Relaxed structures from a DFT study of Mn on Ta's site in TaC (Fm-3m)

They can include metastable forms and reference structures, such as a clean host or a free molecule. Learned potentials proposed many of the starting structures, and made any amorphous part.

A periodic cell (C64MnTa63, net moment 3.7 μB), relaxed in PBEsol:
128
Lattice="0 8.8778 8.8778 8.8778 0 8.8778 8.8778 8.8778 0" pbc="T T T"
Ta 2.198 0.001 2.2
C 2.217 2.22 2.218
C 4.437 4.44 2.218
Ta 6.657 4.438 2.218
C 6.657 6.66 2.219
Ta 8.876 6.679 2.2
C 8.875 8.879 2.183
Ta 4.437 0.001 4.438
C 4.437 2.22 4.438
C 2.216 4.44 4.438
Ta 4.437 4.44 4.438
C 6.657 4.44 4.438
Ta 8.876 4.44 4.438
C 4.437 6.661 4.438
Ta 6.658 6.661 4.44
C 8.876 6.662 4.431
Ta 11.094 6.661 4.44
C 6.659 8.879 4.432
C 11.093 8.879 4.431
Ta 6.658 11.097 4.44
C 8.876 11.096 4.432
Ta 11.094 11.097 4.44
Ta 8.876 8.879 4.465
Ta 6.675 0.001 6.677
C 6.657 2.22 6.658
Ta 8.876 2.202 6.677
C 4.437 4.44 6.659
Ta 6.658 4.442 6.659
C 8.876 4.434 6.66
Ta 11.093 4.442 6.659
C 2.217 6.66 6.658
Ta 4.439 6.661 6.66
C 6.656 6.66 6.658
Ta 8.875 6.657 6.655
C 11.095 6.66 6.658
Ta 13.313 6.661 6.66
C 4.43 8.879 6.66
Ta 6.653 8.879 6.655
C 8.876 8.879 6.663
Ta 11.099 8.88 6.654
C 13.322 8.879 6.661
Ta 4.438 11.097 6.659
C 6.656 11.098 6.658
Ta 8.876 11.102 6.655
C 11.095 11.098 6.658
Ta 13.313 11.097 6.659
Ta 6.658 13.316 6.659
C 8.876 13.325 6.661
Ta 11.093 13.316 6.659
Mn 8.875 0.002 8.878
Ta 6.675 2.202 8.877
C 8.876 2.185 8.877
Ta 11.076 2.202 8.877
Ta 4.437 4.44 8.877
C 6.659 4.434 8.877
C 11.092 4.433 8.877
Ta 13.314 4.441 8.877
Ta 8.876 4.466 8.877
Ta 2.198 6.679 8.877
C 4.43 6.662 8.877
Ta 6.653 6.657 8.877
C 8.876 6.665 8.878
Ta 11.098 6.657 8.877
C 13.321 6.663 8.877
Ta 15.553 6.679 8.877
C 2.181 8.879 8.877
Ta 4.463 8.879 8.877
C 6.661 8.879 8.877
Ta 8.875 8.879 8.876
C 11.09 8.879 8.877
Ta 13.289 8.879 8.877
C 15.571 8.879 8.877
C 4.43 11.096 8.877
Ta 6.653 11.102 8.877
C 8.876 11.093 8.877
Ta 11.099 11.102 8.877
C 13.322 11.096 8.877
C 6.659 13.325 8.877
Ta 8.876 13.292 8.877
C 11.092 13.325 8.877
C 8.876 15.574 8.877
Ta 8.875 2.202 11.077
Ta 6.657 4.442 11.096
C 8.876 4.433 11.094
Ta 11.094 4.442 11.095
Ta 4.439 6.661 11.095
C 6.657 6.66 11.096
Ta 8.876 6.656 11.1
C 11.095 6.66 11.096
Ta 13.312 6.661 11.095
C 4.43 8.879 11.094
Ta 6.654 8.879 11.1
C 8.876 8.879 11.091
Ta 11.098 8.879 11.1
C 13.322 8.879 11.094
Ta 15.553 8.879 11.077
Ta 4.439 11.097 11.095
C 6.656 11.098 11.096
Ta 8.875 11.102 11.1
C 11.095 11.098 11.096
Ta 13.313 11.097 11.096
C 15.535 11.098 11.096
C 8.876 13.325 11.094
Ta 11.094 13.317 11.095
C 13.315 13.318 11.096
C 11.095 15.538 11.096
Ta 8.876 4.441 13.316
Ta 6.657 6.661 13.314
C 8.876 6.663 13.323
Ta 11.094 6.661 13.314
C 6.659 8.879 13.323
Ta 8.876 8.879 13.291
C 11.092 8.879 13.323
Ta 13.314 8.879 13.316
Ta 6.658 11.097 13.314
C 8.876 11.096 13.323
Ta 11.094 11.097 13.314
C 13.315 11.098 13.316
C 11.094 13.318 13.316
Ta 13.315 13.318 13.316
C 15.535 13.318 13.316
C 13.315 15.538 13.316
C 11.095 11.098 15.536
C 13.314 13.318 15.536
C 15.534 15.538 15.536
Ta 8.876 6.679 15.555
C 8.876 8.879 15.572
Ta 11.076 8.879 15.555

A periodic cell (C64MnTa63, net moment 2.3 μB), relaxed in PBEsol:
128
Lattice="0 8.8778 8.8778 8.8778 0 8.8778 8.8778 8.8778 0" pbc="T T T"
Mn 0 0 0
Ta 2.205 2.205 0
Ta 4.439 4.439 0
Ta 6.672 6.672 0
Ta 2.205 0 2.205
Ta 0 2.205 2.205
C 2.218 2.218 2.218
C 4.439 4.439 2.219
C 6.66 6.66 2.218
Ta 8.878 6.672 2.205
Ta 6.672 8.878 2.205
C 8.878 8.878 2.172
Ta 4.439 0 4.439
C 4.439 2.219 4.439
Ta 0 4.439 4.439
C 2.219 4.439 4.439
Ta 4.439 4.439 4.439
C 6.659 4.439 4.439
Ta 8.878 4.439 4.439
C 4.439 6.659 4.439
Ta 6.661 6.661 4.438
C 8.878 6.662 4.433
Ta 11.095 6.661 4.438
Ta 4.439 8.878 4.439
C 6.662 8.878 4.433
C 11.094 8.878 4.433
Ta 6.661 11.095 4.438
C 8.878 11.094 4.433
Ta 11.095 11.095 4.438
Ta 8.878 8.878 4.464
Ta 6.672 0 6.672
C 6.66 2.218 6.66
Ta 8.878 2.205 6.672
C 4.439 4.439 6.659
Ta 6.661 4.438 6.661
C 8.878 4.433 6.662
Ta 11.095 4.438 6.661
Ta 0 6.672 6.672
C 2.218 6.66 6.66
Ta 4.438 6.661 6.661
C 6.657 6.657 6.657
Ta 8.878 6.653 6.653
C 11.098 6.657 6.657
Ta 13.318 6.661 6.661
Ta 2.205 8.878 6.672
C 4.433 8.878 6.662
Ta 6.653 8.878 6.653
C 8.878 8.878 6.659
Ta 11.103 8.878 6.653
C 13.323 8.878 6.662
Ta 4.438 11.095 6.661
C 6.657 11.098 6.657
Ta 8.878 11.103 6.653
C 11.098 11.098 6.657
Ta 13.318 11.095 6.661
Ta 6.661 13.318 6.661
C 8.878 13.323 6.662
Ta 11.095 13.318 6.661
Ta 6.672 2.205 8.878
C 8.878 2.172 8.878
Ta 4.439 4.439 8.878
C 6.662 4.433 8.878
C 11.094 4.433 8.878
Ta 8.878 4.464 8.878
Ta 2.205 6.672 8.878
C 4.433 6.662 8.878
Ta 6.653 6.653 8.878
C 8.878 6.659 8.878
Ta 11.103 6.653 8.878
C 13.323 6.662 8.878
C 2.172 8.878 8.878
Ta 4.464 8.878 8.878
C 6.659 8.878 8.878
Ta 8.878 8.878 8.878
C 11.097 8.878 8.878
Ta 13.292 8.878 8.878
C 15.584 8.878 8.878
C 4.433 11.094 8.878
Ta 6.653 11.103 8.878
C 8.878 11.097 8.878
Ta 11.103 11.103 8.878
C 13.323 11.094 8.878
C 6.662 13.323 8.878
Ta 8.878 13.292 8.878
C 11.094 13.323 8.878
C 8.878 15.584 8.878
Ta 6.661 4.438 11.095
C 8.878 4.433 11.094
Ta 11.095 4.438 11.095
Ta 4.438 6.661 11.095
C 6.657 6.657 11.098
Ta 8.878 6.653 11.103
C 11.098 6.657 11.098
Ta 13.318 6.661 11.095
C 4.433 8.878 11.094
Ta 6.653 8.878 11.103
C 8.878 8.878 11.097
Ta 11.103 8.878 11.103
C 13.323 8.878 11.094
Ta 4.438 11.095 11.095
C 6.657 11.098 11.098
Ta 8.878 11.103 11.103
C 11.098 11.098 11.098
Ta 13.318 11.095 11.095
C 15.538 11.095 11.095
Ta 6.661 13.318 11.095
C 8.878 13.323 11.094
Ta 11.095 13.318 11.095
C 13.317 13.317 11.097
C 11.095 15.538 11.095
Ta 6.661 6.661 13.318
C 8.878 6.662 13.323
Ta 11.095 6.661 13.318
C 6.662 8.878 13.323
Ta 8.878 8.878 13.292
C 11.094 8.878 13.323
Ta 6.661 11.095 13.318
C 8.878 11.094 13.323
Ta 11.095 11.095 13.318
C 13.317 11.097 13.317
C 11.097 13.317 13.317
Ta 13.317 13.317 13.317
C 15.537 13.317 13.317
C 13.317 15.537 13.317
C 11.095 11.095 15.538
C 13.317 13.317 15.537
C 15.538 15.538 15.538
C 8.878 8.878 15.584

A periodic cell (C64MnTa63, net moment 3.9 μB), relaxed in r2SCAN:
128
Lattice="0 8.9235 8.9235 8.9235 0 8.9235 8.9235 8.9235 0" pbc="T T T"
Mn 0 0 0
Ta 2.213 2.213 0
Ta 4.462 4.462 0
Ta 6.711 6.711 0
Ta 2.213 0 2.213
Ta 0 2.213 2.213
C 2.23 2.23 2.23
C 4.462 4.462 2.23
C 6.693 6.693 2.23
Ta 8.923 6.711 2.213
Ta 6.711 8.923 2.213
C 8.923 8.923 2.238
Ta 4.462 0 4.462
C 4.462 2.23 4.462
Ta 0 4.462 4.462
C 2.23 4.462 4.462
Ta 4.462 4.462 4.462
C 6.693 4.462 4.462
Ta 8.923 4.462 4.462
C 4.462 6.693 4.462
Ta 6.694 6.694 4.462
C 8.923 6.695 4.458
Ta 11.153 6.694 4.462
Ta 4.462 8.923 4.462
C 6.695 8.923 4.458
Ta 8.923 8.923 4.5
C 11.152 8.923 4.458
Ta 6.694 11.153 4.462
C 8.923 11.152 4.458
Ta 11.153 11.153 4.462
Ta 6.711 0 6.711
C 6.693 2.23 6.693
Ta 8.923 2.213 6.711
C 4.462 4.462 6.693
Ta 6.694 4.462 6.694
C 8.923 4.458 6.695
Ta 11.153 4.462 6.694
Ta 0 6.711 6.711
C 2.23 6.693 6.693
Ta 4.462 6.694 6.694
C 6.692 6.692 6.692
Ta 8.923 6.692 6.692
C 11.155 6.692 6.692
Ta 13.385 6.694 6.694
Ta 2.213 8.923 6.711
C 4.458 8.923 6.695
Ta 6.692 8.923 6.692
C 8.923 8.923 6.703
Ta 11.155 8.923 6.692
C 13.389 8.923 6.695
Ta 4.462 11.153 6.694
C 6.692 11.155 6.692
Ta 8.923 11.155 6.692
C 11.155 11.155 6.692
Ta 13.385 11.153 6.694
Ta 6.694 13.385 6.694
C 8.923 13.389 6.695
Ta 11.153 13.385 6.694
Ta 6.711 2.213 8.923
C 8.923 2.238 8.923
Ta 4.462 4.462 8.923
C 6.695 4.458 8.923
Ta 8.923 4.5 8.923
C 11.152 4.458 8.923
Ta 2.213 6.711 8.923
C 4.458 6.695 8.923
Ta 6.692 6.692 8.923
C 8.923 6.703 8.923
Ta 11.155 6.692 8.923
C 13.389 6.695 8.923
C 2.238 8.923 8.923
Ta 4.5 8.923 8.923
C 6.703 8.923 8.923
Ta 8.923 8.923 8.923
C 11.144 8.923 8.923
Ta 13.347 8.923 8.923
C 15.609 8.923 8.923
C 8.923 11.144 8.923
C 4.458 11.152 8.923
Ta 6.692 11.155 8.923
Ta 11.155 11.155 8.923
C 13.389 11.152 8.923
Ta 8.923 13.347 8.923
C 6.695 13.389 8.923
C 11.152 13.389 8.923
C 8.923 15.609 8.923
C 8.923 8.923 11.144
Ta 6.694 4.462 11.153
C 8.923 4.458 11.152
Ta 11.153 4.462 11.153
Ta 4.462 6.694 11.153
C 6.692 6.692 11.155
Ta 8.923 6.692 11.155
C 11.155 6.692 11.155
Ta 13.385 6.694 11.153
C 4.458 8.923 11.152
Ta 6.692 8.923 11.155
Ta 11.155 8.923 11.155
C 13.389 8.923 11.152
Ta 4.462 11.153 11.153
C 6.692 11.155 11.155
Ta 8.923 11.155 11.155
C 11.155 11.155 11.155
Ta 13.385 11.153 11.153
C 15.617 11.154 11.154
Ta 6.694 13.385 11.153
C 8.923 13.389 11.152
Ta 11.153 13.385 11.153
C 13.385 13.385 11.153
C 11.154 15.617 11.154
Ta 8.923 8.923 13.347
Ta 6.694 6.694 13.385
C 8.923 6.695 13.389
Ta 11.153 6.694 13.385
C 6.695 8.923 13.389
C 11.152 8.923 13.389
Ta 6.694 11.153 13.385
C 8.923 11.152 13.389
Ta 11.153 11.153 13.385
C 13.385 11.153 13.385
C 11.153 13.385 13.385
Ta 13.385 13.385 13.385
C 15.617 13.385 13.385
C 13.385 15.617 13.385
C 8.923 8.923 15.609
C 11.154 11.154 15.617
C 13.385 13.385 15.617
C 15.617 15.617 15.617

A periodic cell (C64MnTa63, net moment 3.3 μB), relaxed in RPBE:
128
Lattice="0 8.9907 8.9907 8.9907 0 8.9907 8.9907 8.9907 0" pbc="T T T"
Mn 0 0 0
Ta 2.231 2.231 0
Ta 4.495 4.495 0
Ta 6.76 6.76 0
Ta 2.231 0 2.231
Ta 0 2.231 2.231
C 2.246 2.246 2.246
C 4.495 4.495 2.247
C 6.745 6.745 2.246
Ta 8.991 6.76 2.231
Ta 6.76 8.991 2.231
C 8.991 8.991 2.23
Ta 4.495 0 4.495
C 4.495 2.247 4.495
Ta 0 4.495 4.495
C 2.247 4.495 4.495
Ta 4.495 4.495 4.495
C 6.744 4.495 4.495
Ta 8.991 4.495 4.495
C 4.495 6.744 4.495
Ta 6.745 6.745 4.495
C 8.991 6.746 4.491
Ta 11.236 6.745 4.495
Ta 4.495 8.991 4.495
C 6.746 8.991 4.491
Ta 8.991 8.991 4.53
C 11.235 8.991 4.491
Ta 6.745 11.236 4.495
C 8.991 11.235 4.491
Ta 11.236 11.236 4.495
C 6.745 2.246 6.745
C 4.495 4.495 6.744
Ta 6.745 4.495 6.745
C 8.991 4.491 6.746
Ta 11.236 4.495 6.745
C 2.246 6.745 6.745
Ta 4.495 6.745 6.745
C 6.742 6.742 6.742
Ta 8.991 6.74 6.74
C 11.239 6.742 6.742
Ta 13.486 6.745 6.745
C 4.491 8.991 6.746
Ta 6.74 8.991 6.74
C 8.991 8.991 6.749
Ta 11.241 8.991 6.74
C 13.49 8.991 6.746
Ta 4.495 11.236 6.745
C 6.742 11.239 6.742
Ta 8.991 11.241 6.74
C 11.239 11.239 6.742
Ta 13.486 11.236 6.745
Ta 6.745 13.486 6.745
C 8.991 13.49 6.746
Ta 11.236 13.486 6.745
Ta 6.76 0 6.76
Ta 8.991 2.231 6.76
Ta 0 6.76 6.76
Ta 2.231 8.991 6.76
Ta 6.76 2.231 8.991
C 8.991 2.23 8.991
Ta 4.495 4.495 8.991
C 6.746 4.491 8.991
Ta 8.991 4.53 8.991
C 11.235 4.491 8.991
C 4.491 6.746 8.991
Ta 6.74 6.74 8.991
C 8.991 6.749 8.991
Ta 11.241 6.74 8.991
C 13.49 6.746 8.991
Ta 2.231 6.76 8.991
C 2.23 8.991 8.991
Ta 4.53 8.991 8.991
C 6.749 8.991 8.991
Ta 8.991 8.991 8.991
C 11.233 8.991 8.991
Ta 13.452 8.991 8.991
C 15.751 8.991 8.991
C 4.491 11.235 8.991
Ta 6.74 11.241 8.991
C 8.991 11.233 8.991
Ta 11.241 11.241 8.991
C 13.49 11.235 8.991
C 6.746 13.49 8.991
Ta 8.991 13.452 8.991
C 11.235 13.49 8.991
C 8.991 15.751 8.991
Ta 6.745 4.495 11.236
C 8.991 4.491 11.235
Ta 11.236 4.495 11.236
Ta 4.495 6.745 11.236
C 6.742 6.742 11.239
Ta 8.991 6.74 11.241
C 11.239 6.742 11.239
Ta 13.486 6.745 11.236
C 4.491 8.991 11.235
Ta 6.74 8.991 11.241
C 8.991 8.991 11.233
Ta 11.241 8.991 11.241
C 13.49 8.991 11.235
Ta 4.495 11.236 11.236
C 6.742 11.239 11.239
Ta 8.991 11.241 11.241
C 11.239 11.239 11.239
Ta 13.486 11.236 11.236
C 15.735 11.237 11.237
Ta 6.745 13.486 11.236
C 8.991 13.49 11.235
Ta 11.236 13.486 11.236
C 13.486 13.486 11.238
C 11.237 15.735 11.237
Ta 6.745 6.745 13.486
C 8.991 6.746 13.49
Ta 11.236 6.745 13.486
C 6.746 8.991 13.49
Ta 8.991 8.991 13.452
C 11.235 8.991 13.49
Ta 6.745 11.236 13.486
C 8.991 11.235 13.49
Ta 11.236 11.236 13.486
C 13.486 11.238 13.486
C 11.238 13.486 13.486
Ta 13.486 13.486 13.486
C 15.734 13.486 13.486
C 13.486 15.734 13.486
C 11.237 11.237 15.735
C 13.486 13.486 15.734
C 15.735 15.735 15.735
C 8.991 8.991 15.751
